Relaxed structures: MgIn2Te4

In MgIn2Te4 at 4 GPa, every Te atom was replaced by S or Se. Each began in the structure of MgIn2Te4, and the atoms and the lattice relaxed at 4 GPa within its symmetry.

MgIn2Te4 (I422), at 4 GPa, relaxed in PBEsol (VASP):
{"group": "I422", "cell": {"a": 7.617, "c": 6.818}, "sites": [["In", "4c", 0, 0.5, 0], ["Mg", "2a", 0, 0, 0], ["Te", "8j", 0.2043, 0.2957, 0.75]]}

MgIn2Te4 (I422), at 4 GPa, relaxed in PBEsol+D3 (GPAW):
{"group": "I422", "cell": {"a": 7.585, "c": 6.754}, "sites": [["In", "4c", 0, 0.5, 0], ["Mg", "2a", 0, 0, 0], ["Te", "8j", 0.2041, 0.2959, 0.75]]}

MgIn2Te4 (I422), at 4 GPa, relaxed in TM (VASP):
{"group": "I422", "cell": {"a": 7.607, "c": 6.83}, "sites": [["In", "4c", 0, 0.5, 0], ["Mg", "2a", 0, 0, 0], ["Te", "8j", 0.2042, 0.2958, 0.75]]}

MgIn2Te4 (I422), at 4 GPa, relaxed in LDA (SIESTA):
{"group": "I422", "cell": {"a": 7.589, "c": 6.806}, "sites": [["In", "4c", 0, 0.5, 0], ["Mg", "2a", 0, 0, 0], ["Te", "8j", 0.2044, 0.2956, 0.75]]}

MgIn2S4 (I422), at 4 GPa, relaxed in r2SCAN (VASP):
{"group": "I422", "cell": {"a": 6.858, "c": 6.317}, "sites": [["In", "4c", 0, 0.5, 0], ["Mg", "2a", 0, 0, 0], ["S", "8j", 0.1942, 0.3058, 0.75]]}

MgIn2S4 (I422), at 4 GPa, relaxed in PBEsol (VASP):
{"group": "I422", "cell": {"a": 6.775, "c": 6.26}, "sites": [["In", "4c", 0, 0.5, 0], ["Mg", "2a", 0, 0, 0], ["S", "8j", 0.1977, 0.3023, 0.75]]}

MgIn2S4 (I422), at 4 GPa, relaxed in PBEsol+D3 (GPAW):
{"group": "I422", "cell": {"a": 6.742, "c": 6.217}, "sites": [["In", "4c", 0, 0.5, 0], ["Mg", "2a", 0, 0, 0], ["S", "8j", 0.1983, 0.3017, 0.75]]}

MgIn2S4 (I422), at 4 GPa, relaxed in TM (VASP):
{"group": "I422", "cell": {"a": 6.777, "c": 6.271}, "sites": [["In", "4c", 0, 0.5, 0], ["Mg", "2a", 0, 0, 0], ["S", "8j", 0.1982, 0.3018, 0.75]]}

MgIn2S4 (I422), at 4 GPa, relaxed in LDA (SIESTA):
{"group": "I422", "cell": {"a": 6.735, "c": 6.234}, "sites": [["In", "4c", 0, 0.5, 0], ["Mg", "2a", 0, 0, 0], ["S", "8j", 0.1999, 0.3001, 0.75]]}

MgIn2Se4 (I422), at 4 GPa, relaxed in r2SCAN (VASP):
{"group": "I422", "cell": {"a": 7.193, "c": 6.537}, "sites": [["In", "4c", 0, 0.5, 0], ["Mg", "2a", 0, 0, 0], ["Se", "8j", 0.1962, 0.3038, 0.75]]}

MgIn2Se4 (I422), at 4 GPa, relaxed in PBEsol (VASP):
{"group": "I422", "cell": {"a": 7.097, "c": 6.475}, "sites": [["In", "4c", 0, 0.5, 0], ["Mg", "2a", 0, 0, 0], ["Se", "8j", 0.2005, 0.2995, 0.75]]}

MgIn2Se4 (I422), at 4 GPa, relaxed in PBEsol+D3 (GPAW):
{"group": "I422", "cell": {"a": 7.072, "c": 6.423}, "sites": [["In", "4c", 0, 0.5, 0], ["Mg", "2a", 0, 0, 0], ["Se", "8j", 0.2005, 0.2995, 0.75]]}

MgIn2Se4 (I422), at 4 GPa, relaxed in TM (VASP):
{"group": "I422", "cell": {"a": 7.098, "c": 6.481}, "sites": [["In", "4c", 0, 0.5, 0], ["Mg", "2a", 0, 0, 0], ["Se", "8j", 0.2004, 0.2996, 0.75]]}

MgIn2Se4 (I422), at 4 GPa, relaxed in LDA (SIESTA):
{"group": "I422", "cell": {"a": 7.06, "c": 6.471}, "sites": [["In", "4c", 0, 0.5, 0], ["Mg", "2a", 0, 0, 0], ["Se", "8j", 0.2017, 0.2983, 0.75]]}
